Relaxed crystal structures

Rb2SeI2Br4 (I4/m), relaxed in r2SCAN+rVV10:
{"group": "I4/m", "cell": {"a": 7.583, "c": 10.925}, "sites": [["Rb", "4d", 0, 0.5, 0.25], ["Se", "2a", 0, 0, 0], ["I", "4e", 0, 0, 0.2564], ["Br", "8h", 0.2158, 0.2644, 0]]}

RbIBr2 (C2/m), relaxed in r2SCAN+rVV10:
{"group": "C2/m", "cell": {"a": 6.18, "b": 6.219, "c": 8.562, "beta": 111.41}, "sites": [["Rb", "2a", 0, 0, 0], ["I", "2d", 0.5, 0, 0.5], ["Br", "4i", 0.591, 0, 0.212]]}

RbIBrCl (Pnma), relaxed in r2SCAN+rVV10:
{"group": "Pnma", "cell": {"a": 10.164, "b": 6.149, "c": 8.711}, "sites": [["Rb", "4c", 0.8418, 0.25, 0.4587], ["I", "4c", 0.3728, 0.25, 0.5443], ["Cl", "4c", 0.1635, 0.25, 0.358], ["Br", "4c", 0.5742, 0.25, 0.736]]}

RbIBrCl (Cm), relaxed in r2SCAN+rVV10:
{"group": "Cm", "cell": {"a": 6.069, "b": 6.077, "c": 8.374, "beta": 110.09}, "sites": [["Rb", "2a", 0, 0, 0], ["Cl", "2a", 0.5741, 0, 0.1733], ["I", "2a", 0.4926, 0, 0.463], ["Br", "2a", 0.4078, 0, 0.7545]]}

RbKI2Br4 (P2/m), relaxed in r2SCAN+rVV10:
{"group": "P2/m", "cell": {"a": 6.096, "b": 6.102, "c": 8.578, "beta": 110.97}, "sites": [["Rb", "1a", 0, 0, 0], ["K", "1e", 0.5, 0.5, 0], ["I", "1g", 0.5, 0, 0.5], ["I", "1f", 0, 0.5, 0.5], ["Br", "2m", 0.5896, 0, 0.2107], ["Br", "2n", 0.0781, 0.5, 0.2071]]}

RbI2Br (Cm), relaxed in r2SCAN+rVV10:
{"group": "Cm", "cell": {"a": 6.501, "b": 6.418, "c": 8.967, "beta": 113.31}, "sites": [["Rb", "2a", 0, 0, 0], ["Br", "2a", 0.5661, 0, 0.138], ["I", "2a", 0.4831, 0, 0.4336], ["I", "2a", 0.4074, 0, 0.7211]]}

RbIBrCl (P21/m), relaxed in r2SCAN+rVV10:
{"group": "P2_1/m", "cell": {"a": 6.054, "b": 6.096, "c": 8.367, "beta": 109.49}, "sites": [["Rb", "2e", 0.2503, 0.25, 0.0011], ["Cl", "2e", 0.8281, 0.25, 0.1977], ["I", "2e", 0.7483, 0.25, 0.4865], ["Br", "2e", 0.6624, 0.25, 0.7803]]}

RbKI2Br4 (P-1), relaxed in r2SCAN+rVV10:
{"group": "P-1", "cell": {"a": 4.298, "b": 8.631, "c": 8.572, "alpha": 104.53, "beta": 104.5, "gamma": 89.99}, "sites": [["Rb", "1a", 0, 0, 0], ["K", "1c", 0, 0.5, 0], ["I", "2i", 0.5004, 0.2545, 0.4981], ["Br", "2i", 0.5845, 0.3002, 0.2079], ["Br", "2i", 0.5826, 0.7839, 0.209]]}

RbIBr2 (P21/m), relaxed in r2SCAN+rVV10:
{"group": "P2_1/m", "cell": {"a": 33.343, "b": 6.243, "c": 8.702, "beta": 90.93}, "sites": [["Rb", "2e", 0.051, 0.75, 0.5198], ["Rb", "2e", 0.1069, 0.25, 0.0376], ["Rb", "2e", 0.2021, 0.75, 0.9631], ["Rb", "2e", 0.2856, 0.25, 0.8187], ["Rb", "2e", 0.3705, 0.75, 0.6859], ["Rb", "2e", 0.4571, 0.25, 0.5634], ["I", "2e", 0.0375, 0.75, 0.0437], ["I", "2e", 0.1181, 0.25, 0.5459], ["I", "2e", 0.1992, 0.75, 0.4436], ["I", "2e", 0.2843, 0.25, 0.3143], ["I", "2e", 0.3719, 0.75, 0.1917], ["I", "2e", 0.457, 0.25, 0.0614], ["Br", "2e", 0.1033, 0.75, 0.8496], ["Br", "2e", 0.9758, 0.75, 0.2352], ["Br", "2e", 0.051, 0.25, 0.3524], ["Br", "2e", 0.179, 0.25, 0.7529], ["Br", "2e", 0.134, 0.75, 0.2573], ["Br", "2e", 0.2643, 0.75, 0.6433], ["Br", "2e", 0.2186, 0.25, 0.1208], ["Br", "2e", 0.3489, 0.25, 0.5079], ["Br", "2e", 0.3077, 0.75, 0.9967], ["Br", "2e", 0.4368, 0.75, 0.3869], ["Br", "2e", 0.392, 0.25, 0.8657], ["Br", "2e", 0.5214, 0.25, 0.2562]]}

RbIBr2 (P21/m), relaxed in r2SCAN+rVV10:
{"group": "P2_1/m", "cell": {"a": 45.153, "b": 6.236, "c": 8.668, "beta": 96.43}, "sites": [["Rb", "2e", 0.0379, 0.75, 0.5389], ["Rb", "2e", 0.0797, 0.25, 0.0774], ["Rb", "2e", 0.1505, 0.75, 0.0381], ["Rb", "2e", 0.2127, 0.25, 0.9256], ["Rb", "2e", 0.2758, 0.75, 0.8246], ["Rb", "2e", 0.3404, 0.25, 0.7359], ["Rb", "2e", 0.4042, 0.75, 0.6417], ["Rb", "2e", 0.468, 0.25, 0.5467], ["I", "2e", 0.0279, 0.75, 0.0576], ["I", "2e", 0.0879, 0.25, 0.5899], ["I", "2e", 0.1483, 0.75, 0.5178], ["I", "2e", 0.2117, 0.25, 0.421], ["I", "2e", 0.2769, 0.75, 0.3309], ["I", "2e", 0.3402, 0.25, 0.2337], ["I", "2e", 0.4041, 0.75, 0.1417], ["I", "2e", 0.468, 0.25, 0.0465], ["Br", "2e", 0.0769, 0.75, 0.888], ["Br", "2e", 0.982, 0.75, 0.2261], ["Br", "2e", 0.038, 0.25, 0.3713], ["Br", "2e", 0.1334, 0.25, 0.8194], ["Br", "2e", 0.0998, 0.75, 0.3075], ["Br", "2e", 0.1968, 0.75, 0.7414], ["Br", "2e", 0.1628, 0.25, 0.2032], ["Br", "2e", 0.2599, 0.25, 0.6385], ["Br", "2e", 0.229, 0.75, 0.1122], ["Br", "2e", 0.3252, 0.75, 0.5498], ["Br", "2e", 0.2919, 0.25, 0.014], ["Br", "2e", 0.3882, 0.25, 0.4529], ["Br", "2e", 0.356, 0.75, 0.9236], ["Br", "2e", 0.4525, 0.75, 0.3605], ["Br", "2e", 0.4198, 0.25, 0.8274], ["Br", "2e", 0.5162, 0.25, 0.2652]]}
